Relaxed structures: amorphous SiO2/HfO2 with an oxide layer of 75% Ge and 25% Hg

Each slab has the added oxide between SiO2 below and HfO2 above. Learned potentials melted, quenched and relaxed it. DFT then relaxed only its middle, for up to 12 steps.

A slab (Ge6Hf24Hg2O110Si24), relaxed in r2SCAN:
166
Lattice="10.5 0 0 0 10.5 0 0 0 29" pbc="T T F"
O 6.755 5.609 5.217
O 3.919 6.022 5.207
O 9.316 6.219 5.225
O 10.026 8.776 5.223
O 8.464 3.611 5.391
O 1.366 6.71 5.39
O 8.96 0.891 5.606
Si 8.218 5.173 5.791
Si 10.4 7.28 5.791
O 2.693 2.35 5.904
Si 5.292 5.45 5.891
O 5.055 3.831 5.958
O 0.951 0.298 6.071
Si 9.948 10.167 6.074
Si 2.692 6.386 6.242
Si 8.991 2.382 6.31
O 4.995 1.237 6.599
Si 4.161 2.634 6.576
O 0.071 2.704 6.583
Si 1.38 1.749 6.67
O 3.12 7.67 7.136
O 5.299 9.043 7.21
O 2.547 5.173 7.335
O 5.401 6.365 7.258
O 8.339 5.241 7.41
O 10.437 7.407 7.422
O 9.418 9.768 7.572
Si 5.199 0.071 7.725
O 8.08 2.36 7.664
Si 4.609 7.704 7.793
O 3.86 3.095 8.098
O 1.715 1.569 8.233
O 6.625 0.3 8.432
Si 9.597 8.398 8.422
O 3.906 0.121 8.703
Si 3.162 4.442 8.662
O 8.208 7.57 8.691
Si 7.464 1.597 8.949
Si 8.342 5.941 8.85
Si 2.971 1.325 9.395
O 4.889 7.635 9.386
O 4.261 5.189 9.501
O 6.853 5.634 9.463
O 1.976 3.944 9.614
O 6.507 2.699 9.673
Si 5.432 6.193 9.928
O 10.231 8.493 9.873
O 8.467 1.057 10.142
O 9.328 5.536 10.059
Hg 0.861 9.981 10.349
O 4.077 2.131 10.393
O 2.117 0.9 10.712
Si 5.563 2.342 10.96
O 5.42 6.122 11.526
O 6.286 1.012 11.605
Hg 2.209 3.986 11.588
Si 7.915 0.777 11.67
Si 9.039 5.718 11.668
O 5.527 3.532 12.086
O 7.712 4.949 12.174
O 8.988 7.256 12.174
O 8.457 9.83 12.177
O 10.286 4.993 12.373
Si 6.126 4.999 12.467
O 8.479 1.809 12.79
O 6.648 8.18 12.88
O 1.346 6.991 13.014
Si 8.22 8.433 12.97
O 4.005 7.933 13.118
O 2.023 4.41 13.549
Si 0.839 5.515 13.495
O 5.761 5.646 13.926
Ge 5.478 7.399 13.888
Ge 2.516 7.818 13.984
O 1.894 9.408 14.335
O 8.685 8.402 14.558
Hf 8.047 1.723 14.683
O 6.701 0.373 14.815
O 0.06 5.664 14.901
O 7.125 3.418 15.033
O 2.855 6.893 15.419
O 9.533 0.236 15.455
O 5.625 8.102 15.468
O 3.964 0.141 15.552
O 1.566 1.181 15.55
O 9.946 2.731 15.626
Si 2.42 10.291 15.602
Si 0.095 1.306 16.14
Ge 8.906 9.124 16.127
Hf 5.665 9.928 16.182
Hf 10.228 4.564 16.443
Ge 7.02 3.594 16.758
O 8.227 5.063 16.934
O 2.027 9.44 16.926
O 7.6 9.788 17.121
O 7.611 1.998 17.227
O 1.63 4.969 17.185
O 9.762 8.092 17.228
Hf 2.889 6.603 17.334
O 5.552 4.143 17.467
O 10.471 1.084 17.689
O 4.129 8.129 17.93
O 5.427 0.381 18.111
O 6.717 7.309 18.104
O 10.363 3.848 18.335
Ge 7.611 5.915 18.523
O 1.616 7.623 18.547
Ge 2.536 9.266 18.668
O 3.652 5.377 18.846
O 2.404 0.597 18.913
Hf 7.48 0.569 18.852
Hf 1.924 4.159 19.124
O 7.474 4.23 19.179
Hf 10.153 7.992 19.241
O 9.085 6.242 19.437
O 9.144 9.786 19.351
O 3.605 2.862 19.545
Hf 5.251 4.1 19.478
Hf 0.221 0.739 19.591
Hf 5.355 7.907 19.567
Hf 4.318 0.896 19.719
O 8.857 1.887 19.783
O 6.095 2.14 20.011
Hf 9.332 3.803 19.951
O 3.787 9.335 20
O 6.04 5.978 20.139
O 1.025 9.378 20.077
O 6.471 9.496 20.083
O 0.922 2.579 20.182
O 1.1 5.549 20.157
O 5.033 0.638 21.76
O 10.283 0.643 21.758
O 5.037 4.139 21.76
O 10.286 4.144 21.759
O 5.039 7.644 21.763
O 10.29 7.636 21.761
O 2.308 0.638 21.953
O 7.557 0.639 21.957
O 2.312 4.139 21.956
O 7.561 4.14 21.954
O 2.317 7.638 21.954
O 7.564 7.637 21.956
Hf 1.194 2.389 22.241
Hf 6.443 2.389 22.244
Hf 1.196 5.889 22.244
Hf 6.447 5.888 22.244
Hf 1.196 9.387 22.24
Hf 6.445 9.387 22.245
Hf 3.779 0.637 23.343
Hf 9.028 0.639 23.342
Hf 3.779 4.136 23.344
Hf 9.031 4.139 23.343
Hf 3.783 7.637 23.345
Hf 9.033 7.637 23.344
O 5.071 2.388 23.712
O 10.321 2.391 23.71
O 5.074 5.886 23.713
O 10.325 5.888 23.716
O 5.074 9.389 23.718
O 10.323 9.391 23.708
O 2.63 2.386 23.77
O 7.88 2.39 23.771
O 2.633 5.889 23.774
O 7.884 5.888 23.773
O 2.632 9.386 23.77
O 7.883 9.387 23.771

A slab (Ge6Hf24Hg2O110Si24), relaxed in r2SCAN:
166
Lattice="10.5 0 0 0 10.5 0 0 0 29" pbc="T T F"
O 10.09 9.16 5.193
O 9.346 1.275 5.277
O 10.116 6.56 5.262
O 9.196 4.045 5.408
O 2.081 8.043 5.502
Si 0.441 7.893 5.774
O 7.469 5.895 5.943
Si 9.2 10.285 5.969
Si 9.087 5.543 6.054
O 4.703 9.292 6.093
O 7.614 9.796 6.065
Si 9.341 2.633 6.198
O 4.55 5.86 6.249
O 5.853 1.203 6.259
Si 3.198 8.731 6.574
Si 6.062 10.117 6.604
O 5.995 3.833 6.72
Si 6.083 5.442 6.716
O 0.166 2.857 7.1
Si 6.465 2.39 7.202
O 8.076 2.392 7.177
O 2.293 9.936 7.169
O 0.282 7.858 7.416
O 10.027 10.475 7.374
O 1.754 5.787 7.517
Si 3.392 6.002 7.45
O 9.614 5.577 7.63
O 3.493 7.612 7.727
Si 1.002 10.329 8.068
O 6.267 6.156 8.159
Si 0.398 6.431 8.226
O 6.15 9.936 8.221
O 3.85 4.76 8.42
O 1.461 1.271 8.649
Si 0.568 2.601 8.642
O 6.029 2.026 8.72
O 1.449 3.791 9.232
Si 6.259 0.574 9.402
O 9.753 2.309 9.531
O 0.644 9.537 9.549
Si 2.986 4.127 9.66
Si 6.785 6.401 9.687
O 0.558 6.598 9.805
Hg 9.143 8.703 9.803
O 7.994 5.329 9.878
O 7.327 7.93 9.881
O 7.772 0.576 10.037
O 3.607 2.751 10.218
O 5.075 0.47 10.459
O 2.848 5.426 10.615
Si 8.718 1.785 10.663
O 2.574 0.281 10.811
O 5.642 6.131 10.825
O 2.339 8.086 10.944
Si 3.809 1.33 11.01
Si 1.773 6.561 10.973
Si 1.614 9.534 10.999
O 7.795 3.022 11.102
Si 8.265 4.571 11.288
O 9.823 4.634 11.651
O 9.546 1.21 11.905
O 0.649 9.605 12.265
O 7.46 5.339 12.424
O 1.224 6.193 12.411
O 3.959 1.651 12.549
Si 5.962 5.987 12.47
Si 0.168 5.075 12.972
Ge 9.836 10.482 13.115
O 5.946 7.417 13.159
O 5.077 4.901 13.313
O 6.14 10.321 13.321
O 0.87 3.67 13.431
O 8.668 9.325 13.423
Ge 5.177 1.148 13.73
O 6.192 2.546 13.877
O 9.842 5.81 14.098
Hf 6.848 8.711 14.361
O 10.487 0.957 14.521
Si 5.746 3.972 14.528
Ge 0.443 2.772 14.861
O 4.153 0.656 15.039
O 7.113 4.67 15.03
O 7.885 7.264 15.341
O 1.965 2.599 15.677
O 9.631 3.432 15.715
O 4.841 3.687 15.814
Hg 0.033 6.621 15.77
O 5.761 8.923 15.973
Ge 3.025 1.28 16.151
Ge 7.357 5.904 16.231
O 9.301 9.529 16.178
O 1.85 10.386 16.266
Ge 0.09 0.152 16.395
O 10.303 1.594 17.375
O 8.623 5.446 17.4
O 3.875 1.952 17.521
O 6.1 5.55 17.471
O 0.68 7.286 17.547
Hf 9.172 3.459 17.717
O 7.226 2.853 17.813
Hf 5.278 3.626 17.806
O 3.733 7.535 17.78
O 7.28 7.75 17.883
Hf 5.482 8.855 17.94
O 3.749 10.015 17.974
O 7.176 10.371 17.99
O 0.578 4.39 18.062
O 3.38 4.513 18.151
Hf 8.749 9.07 18.168
O 0.28 9.811 18.171
Hf 2.124 8.754 18.262
Si 1.979 3.895 18.731
O 1.913 2.352 19.236
Hf 7.246 6.238 19.298
Hf 3.841 0.944 19.399
Hf 0.206 0.971 19.431
Hf 7.207 1.302 19.396
Hf 0.148 6.232 19.359
Hf 3.872 6.299 19.388
O 5.39 2.287 19.463
O 9.122 2.282 19.46
O 9.136 7.524 19.488
O 5.519 7.467 19.59
O 1.995 7.433 19.716
O 5.529 4.93 19.785
O 8.98 4.977 19.834
O 2.036 10.285 19.86
O 5.484 10.263 19.857
O 8.96 10.292 19.858
O 1.934 4.955 19.973
O 0.24 0.907 21.52
O 3.751 0.902 21.524
O 7.251 0.906 21.521
O 0.234 6.154 21.517
O 3.75 6.151 21.519
O 7.239 6.157 21.52
O 0.24 3.631 21.71
O 3.743 3.625 21.708
O 7.24 3.63 21.712
O 0.245 8.881 21.706
O 3.748 8.878 21.712
O 7.246 8.879 21.717
Hf 1.991 4.744 21.998
Hf 5.492 4.748 22.003
Hf 8.989 4.749 22.001
Hf 1.996 9.997 22.003
Hf 5.499 9.997 22.006
Hf 8.996 10.001 22.004
Hf 0.241 2.164 23.102
Hf 3.744 2.163 23.103
Hf 7.243 2.163 23.103
Hf 0.242 7.414 23.097
Hf 3.745 7.411 23.1
Hf 7.245 7.411 23.104
O 1.993 0.872 23.471
O 5.5 0.873 23.475
O 8.996 0.873 23.477
O 1.992 3.313 23.528
O 5.489 3.314 23.532
O 8.991 3.315 23.53
O 1.992 6.122 23.462
O 5.494 6.122 23.476
O 8.99 6.123 23.472
O 1.993 8.561 23.528
O 5.493 8.563 23.534
O 8.999 8.564 23.53

A slab (Ge6Hf24Hg2O110Si24), relaxed in r2SCAN:
166
Lattice="10.5 0 0 0 10.5 0 0 0 29" pbc="T T F"
O 8.869 8.301 5.237
O 10.175 5.834 5.358
O 0.759 0.532 5.494
O 0.396 3.266 5.54
O 6.502 7.397 5.484
O 6.655 10.052 5.487
O 6.299 2.237 5.623
O 8.28 4 5.638
O 0.887 8.255 5.799
Si 10.03 7.358 5.925
Si 7.415 8.677 5.881
Si 9.808 4.388 6.033
O 5.803 4.938 6.036
Si 6.811 3.659 6.23
Si 0.844 1.93 6.345
Si 6.358 0.833 6.468
Si 0.954 9.727 6.48
Si 6.037 6.415 6.679
O 2.39 1.992 6.908
O 2.43 9.941 7.148
O 4.859 0.7 7.184
O 4.779 7.23 7.321
O 7.738 0.859 7.367
O 10.222 1.77 7.545
O 9.678 7.114 7.488
O 7.6 8.695 7.524
O 10.159 9.803 7.502
Si 3.263 0.778 7.619
O 9.866 4.404 7.647
O 6.827 3.411 7.827
O 7.197 6.24 7.838
Si 9.21 0.554 8.014
Si 8.287 7.394 8.256
O 2.878 5.903 8.389
O 4.265 3.652 8.645
O 1.606 3.704 8.714
Si 3.914 7.117 8.664
Si 5.854 3.544 9.119
Si 0.077 4.095 9.051
Si 2.938 4.466 9.118
O 3.021 8.37 9.132
O 3.18 0.934 9.225
O 8.936 0.299 9.574
O 8.617 7.255 9.825
O 6.165 2.185 9.912
O 10.467 5.467 9.911
O 4.907 6.868 9.873
O 10.072 2.933 10.048
O 6.195 4.711 10.203
O 0.824 8.93 10.522
Si 2.399 8.559 10.604
O 2.868 4.668 10.741
Si 3.006 0.88 10.834
Si 9.39 6.237 10.841
Si 5.702 6.04 10.997
Si 8.583 0.224 11.148
O 1.63 1.627 11.263
O 3.084 9.827 11.323
O 6.977 0.313 11.419
Si 5.953 1.588 11.386
Si 0.159 2.37 11.473
O 6.829 7.001 11.539
O 2.57 7.226 11.53
O 4.344 1.45 11.559
O 9.028 9.296 11.786
O 9.507 1.307 11.91
Si 3.049 5.736 11.941
O 10.347 7.077 11.93
Si 0.03 8.716 11.935
O 8.806 5.269 12.001
O 4.638 5.788 12.218
O 6.434 2.504 12.633
O 0.276 3.525 12.572
O 0.803 9.274 13.184
O 2.152 5.28 13.285
Hf 10.268 5.309 13.423
Hg 7.08 7.65 13.355
O 4.39 3.796 13.86
Ge 5.626 2.609 14.17
Ge 2.802 3.999 14.498
O 4.567 1.243 14.609
O 1.81 2.535 14.644
O 9.758 6.874 14.58
Hg 2.133 9.41 14.645
O 7.432 8.326 15.144
O 9.432 1.699 15.171
O 10.207 4.386 15.24
O 6.826 2.944 15.381
Ge 0.281 2.752 15.519
Ge 9.12 8.147 15.59
O 6.81 0.316 15.83
O 10.249 9.467 15.815
Ge 5.082 0.267 15.951
O 2.899 4.778 15.994
O 3.737 9.501 15.968
Ge 7.974 1.672 16.193
O 0.677 2.912 17.24
O 8.935 8.009 17.364
O 8.134 3.005 17.495
O 4.64 0.565 17.628
O 8.664 0.612 17.582
O 1.344 0.464 17.749
O 4.897 3.271 17.73
O 1.419 8.44 17.749
O 8.289 5.551 17.782
O 4.97 5.822 17.773
Hf 3.257 4.619 17.946
O 1.282 5.538 17.9
Hf 10.169 9.644 17.918
Hf 10.022 4.514 18.019
Hf 2.961 9.795 18.034
Hf 6.567 4.43 18.104
O 2.856 3.019 19.146
O 6.64 8.184 19.072
Hf 1.189 1.885 19.203
Hf 1.324 7.061 19.25
Hf 8.348 7.147 19.177
O 3.411 8.286 19.217
Hf 8.268 1.724 19.283
Hf 4.899 1.848 19.259
Hf 5.039 7.121 19.335
O 9.998 3.085 19.447
O 10.077 8.296 19.517
O 6.628 3.077 19.556
O 3.107 0.515 19.695
O 10.064 0.5 19.699
O 6.555 0.615 19.702
O 3.112 5.782 19.699
O 10.072 5.768 19.694
O 6.631 5.697 19.753
O 1.337 1.665 21.366
O 4.84 1.66 21.366
O 8.345 1.664 21.37
O 1.341 6.915 21.378
O 4.843 6.91 21.375
O 8.348 6.913 21.374
O 1.344 4.388 21.574
O 4.84 4.384 21.564
O 8.345 4.387 21.569
O 1.345 9.635 21.566
O 4.846 9.633 21.56
O 8.349 9.635 21.564
Hf 3.095 0.25 21.846
Hf 6.596 0.251 21.849
Hf 10.096 0.254 21.852
Hf 3.093 5.502 21.862
Hf 6.593 5.501 21.855
Hf 10.095 5.504 21.863
Hf 1.342 2.912 22.956
Hf 4.841 2.913 22.951
Hf 8.343 2.915 22.956
Hf 1.345 8.169 22.961
Hf 4.846 8.166 22.956
Hf 8.347 8.167 22.957
O 3.091 1.619 23.317
O 6.592 1.62 23.322
O 10.093 1.622 23.327
O 3.095 6.873 23.332
O 6.598 6.871 23.327
O 10.094 6.874 23.336
O 3.094 4.061 23.389
O 6.589 4.061 23.379
O 10.092 4.064 23.388
O 3.098 9.316 23.38
O 6.596 9.313 23.378
O 10.096 9.318 23.384

A slab (Ge6Hf24Hg2O110Si24), relaxed in r2SCAN:
166
Lattice="10.5 0 0 0 10.5 0 0 0 29" pbc="T T F"
O 4.819 0.511 5.218
O 2.461 5.691 5.382
O 5.513 8.206 5.37
O 2.208 0.648 5.546
O 7.657 6.452 5.523
O 1.726 8.403 5.485
O 7.354 10.024 5.486
O 10.147 10.12 5.458
O 3.628 3.132 5.572
O 5.112 5.533 5.559
O 10.402 6.494 5.752
Si 5.764 9.775 5.814
Si 3.611 1.467 5.895
Si 3.704 4.766 5.985
Si 6.106 6.777 5.962
Si 1.471 6.856 6.02
Si 1.202 9.896 5.965
Si 8.765 9.824 6.303
Si 8.962 6.721 6.494
O 8.879 8.307 6.899
O 5.441 9.821 7.421
O 8.666 0.412 7.493
O 3.866 1.414 7.495
O 8.414 3.063 7.64
O 3.632 4.993 7.605
O 1.766 6.825 7.629
O 6.324 6.992 7.568
O 1.096 9.805 7.569
O 8.94 5.704 7.774
Si 5.03 0.634 8.312
Si 7.987 1.631 8.289
O 6.371 1.542 8.362
Si 3.048 6.274 8.45
Si 8.961 4.293 8.57
O 4.09 7.516 8.648
O 0.341 1.359 8.737
O 0.04 3.918 8.931
Si 5.677 7.292 9.031
Si 0.866 10.333 9.073
Si 0.767 2.638 9.638
O 2.308 3.175 9.67
O 4.646 0.189 9.79
O 7.979 4.464 9.828
O 2.612 5.694 9.835
O 8.415 1.67 9.892
O 6.174 8.583 9.881
O 2.17 0.194 9.985
O 5.919 6.027 10.01
O 0.053 9.222 9.969
Ge 6.351 4.399 10.495
O 4.639 3.984 10.601
Si 5.589 9.801 10.78
Si 3.152 3.596 11.005
O 0.574 6.736 11.05
O 0.706 1.959 11.182
Si 2.092 6.288 11.215
O 6.714 0.312 11.279
Si 7.614 1.648 11.331
Si 10.336 8.202 11.262
Si 2.092 1.046 11.39
O 8.789 7.768 11.385
O 6.78 3.041 11.55
O 2.96 7.59 11.575
O 3.171 2.191 11.838
O 2.365 4.812 12.003
O 4.729 9.331 12.061
Si 3.23 8.926 12.502
O 2.341 10.344 12.453
O 8.539 1.465 12.646
O 6.771 6.85 12.713
O 0.366 8.761 12.667
Si 8.153 7.658 12.894
O 7.949 9.225 13.306
Hg 5.155 6.588 13.781
Ge 8.662 0.228 13.885
O 9.178 6.861 13.898
O 2.903 8.453 13.976
Hg 1.118 5.224 14.088
O 10.278 0.325 14.482
Hf 1.105 9.321 14.515
O 3.408 5.965 14.566
O 7.619 0.375 15.307
O 2.455 0.002 15.464
O 5.304 8.978 15.538
O 4.979 1.194 15.629
O 10.03 5.39 15.632
Si 9.332 6.986 15.588
O 4.888 4.168 15.722
O 7.896 7.896 15.701
O 0.143 8.05 15.832
Ge 7.031 9.368 15.964
Ge 4.059 10.222 16.004
Ge 3.544 5.253 16.174
O 1.998 4.472 16.301
Ge 5.016 2.649 16.552
O 9.208 6.576 17.39
O 8.976 2.334 17.459
O 3.84 6.389 17.489
Hf 0.116 4.735 17.562
O 3.722 2.686 17.737
O 6.307 2.767 17.746
O 6.654 9.513 17.69
O 3.987 9.7 17.691
O 9.229 9.79 17.748
O 0.873 2.787 17.823
O 6.494 6.443 17.883
O 1.267 9.854 17.877
O 1.179 6.373 17.982
Hf 10.339 0.98 18.098
Hf 0.063 8.168 18.115
Hf 5.246 7.95 18.163
O 9.058 4.548 18.969
Hf 8.005 2.748 19.122
Hf 7.854 6.22 19.217
Hf 2.236 2.818 19.281
Hf 7.894 9.75 19.337
Hf 2.704 9.891 19.341
Hf 5.076 2.773 19.418
Hf 2.686 6.179 19.364
O 3.78 7.966 19.534
O 9.008 7.984 19.502
O 9.054 1.011 19.644
O 3.737 4.38 19.596
O 3.717 1.234 19.716
O 1.216 4.568 19.731
O 1.201 1.044 19.755
O 6.504 1.241 19.815
O 6.55 4.314 19.832
O 1.286 8.141 19.794
O 6.467 8.156 19.813
O 2.458 2.799 21.439
O 2.454 6.297 21.438
O 2.46 9.812 21.44
O 7.711 2.799 21.457
O 7.706 6.303 21.456
O 7.715 9.809 21.457
O 5.185 2.801 21.649
O 10.429 2.799 21.643
O 5.181 6.303 21.643
O 10.426 6.298 21.64
O 5.186 9.804 21.648
O 10.432 9.801 21.645
Hf 1.046 1.051 21.925
Hf 6.301 1.052 21.942
Hf 1.042 4.549 21.923
Hf 6.296 4.551 21.939
Hf 1.041 8.05 21.921
Hf 6.296 8.052 21.94
Hf 3.706 2.8 23.03
Hf 8.963 2.796 23.04
Hf 3.704 6.3 23.027
Hf 8.96 6.297 23.039
Hf 3.708 9.804 23.028
Hf 8.965 9.799 23.04
O 2.415 1.056 23.401
O 7.669 1.051 23.418
O 2.411 4.552 23.396
O 7.665 4.55 23.413
O 2.412 8.053 23.39
O 7.666 8.052 23.413
O 10.112 1.048 23.46
O 4.855 1.051 23.462
O 10.108 4.548 23.457
O 4.851 4.554 23.457
O 10.108 8.045 23.455
O 4.851 8.051 23.458

A slab (Ge6Hf24Hg2O110Si24), relaxed in r2SCAN:
166
Lattice="10.5 0 0 0 10.5 0 0 0 29" pbc="T T F"
O 3.032 5.545 5.133
O 3.666 2.724 5.21
O 1.016 7.548 5.168
O 8.821 7.913 5.434
O 10.329 9.98 5.359
O 4.324 0.111 5.595
O 6.169 8.656 5.558
O 1.853 0.997 5.741
O 6.963 6.157 5.798
Si 2.386 6.914 5.815
O 3.54 8.05 5.796
Si 10.304 8.427 5.837
O 9.912 2.078 5.855
Si 3.625 4.202 5.9
Si 3.38 1.358 6.062
Si 7.364 7.682 6.102
Si 4.714 9.126 6.139
Si 0.332 0.782 6.177
O 7.902 3.769 6.287
O 5.187 4.408 6.267
O 10.488 4.592 6.579
Si 6.7 4.818 6.644
Si 9.413 3.357 6.722
O 2.556 3.998 7.123
O 1.871 6.428 7.299
Si 1.29 4.928 7.535
O 10.494 8.426 7.467
O 3.558 1.579 7.669
O 7.48 7.823 7.701
O 4.841 9.188 7.741
O 0.295 0.471 7.78
O 5.924 1.425 7.896
O 9.469 2.91 8.283
O 6.757 5.049 8.255
Si 10.331 9.633 8.556
O 4.723 3.605 8.883
O 4.721 6.582 8.917
O 8.728 9.753 8.916
Hg 3.271 0.096 9.027
Si 8.134 3.922 9.048
O 0.924 4.342 8.954
Si 4.875 8.219 9.131
Si 7.792 8.442 9.139
Si 5.699 2.325 9.185
O 7.167 2.848 9.728
Si 4.575 5.098 9.656
O 6.332 8.572 9.823
O 8.756 7.456 9.986
O 3.65 8.838 9.995
O 0.553 9.546 10
O 8.837 4.875 10.155
O 3.051 5.111 10.233
Si 1.494 4.847 10.354
O 5.11 1.48 10.487
O 0.641 6.227 10.466
Si 9.525 6.255 10.694
O 5.454 5.167 11.045
O 1.067 3.696 11.427
Si 0.2 9.982 11.527
O 0.857 0.947 11.762
O 3.105 2.171 11.945
O 9.118 10.131 11.932
Si 4.676 1.826 12.007
Si 1.544 2.351 12.188
O 9.583 6.555 12.292
O 0.7 8.803 12.508
O 5.561 3.053 12.574
Si 5.224 4.644 12.566
O 3.635 4.668 13.009
O 1.818 6.594 13.004
O 4.81 0.616 13.053
Si 0.343 7.311 13.054
Ge 8.623 0.016 13.558
O 6.074 5.463 13.659
O 7.007 9.938 13.723
O 8.893 1.759 13.777
O 1.181 2.62 13.766
Ge 2.737 5.63 14.122
Si 5.598 10.489 14.304
O 10.284 7.271 14.549
Ge 10.21 2.476 14.674
O 4.633 9.286 14.839
O 9.469 9.854 14.941
O 1.469 5.243 15.32
O 5.869 0.986 15.549
O 9.587 3.88 15.519
O 3.908 5.887 15.456
Hf 6.116 5.545 15.627
O 6.399 3.637 15.87
Hf 9.873 5.987 15.925
O 7.935 6.193 16.006
O 0.165 1.635 16.196
Ge 4.332 8.743 16.461
Ge 6.547 2.126 16.686
O 5.717 7.602 16.731
O 2.863 7.904 16.791
Hf 9.594 10.379 16.791
Hf 2.346 5.939 17.037
O 8.22 1.551 17.05
Hg 2.941 1.744 17.062
O 0.386 7.202 17.198
Hf 9.726 3.098 17.565
O 0.43 4.7 17.642
O 4.492 10.056 17.603
O 2.966 4.157 17.877
O 5.257 5.334 17.896
O 8.352 9.32 17.873
O 0.679 9.952 18.042
O 5.503 2.254 18.103
O 8.19 4.154 18.109
Ge 5.567 6.979 18.404
O 0.486 2.242 18.967
Hf 0.708 7.951 19.028
Hf 4.693 3.765 19.12
O 1.893 6.318 19.141
O 4.346 7.832 19.193
O 7.076 6.954 19.255
O 3.108 1.052 19.431
Hf 1.279 4.447 19.559
O 9.497 7.006 19.606
Hf 4.36 9.832 19.59
Hf 8.157 5.231 19.745
Hf 8.153 8.706 19.677
Hf 1.234 0.498 19.755
O 2.414 9.207 20.102
O 6.362 4.223 20.184
O 9.866 4.237 20.239
O 10.025 9.427 20.219
O 6.329 9.451 20.171
O 3.001 3.798 20.297
O 1.094 0.121 21.87
O 4.601 0.123 21.865
O 8.104 0.117 21.874
O 1.09 5.368 21.871
O 4.6 5.368 21.867
O 8.096 5.367 21.87
O 1.095 2.844 22.059
O 4.597 2.846 22.06
O 8.095 2.839 22.06
O 1.099 8.096 22.062
O 4.603 8.098 22.05
O 8.105 8.093 22.062
Hf 2.852 9.215 22.349
Hf 6.355 9.215 22.349
Hf 2.845 3.964 22.352
Hf 6.349 3.964 22.354
Hf 9.844 3.962 22.352
Hf 9.851 9.216 22.36
Hf 4.599 1.38 23.449
Hf 4.598 6.633 23.444
Hf 1.097 1.379 23.451
Hf 8.097 1.379 23.455
Hf 1.095 6.63 23.451
Hf 8.098 6.628 23.452
O 2.853 0.091 23.816
O 6.349 0.092 23.818
O 9.852 0.09 23.831
O 2.846 5.343 23.817
O 6.349 5.342 23.823
O 9.846 5.339 23.823
O 2.846 2.532 23.879
O 6.346 2.533 23.884
O 9.845 2.531 23.88
O 2.852 7.782 23.873
O 6.346 7.783 23.874
O 9.848 7.78 23.887
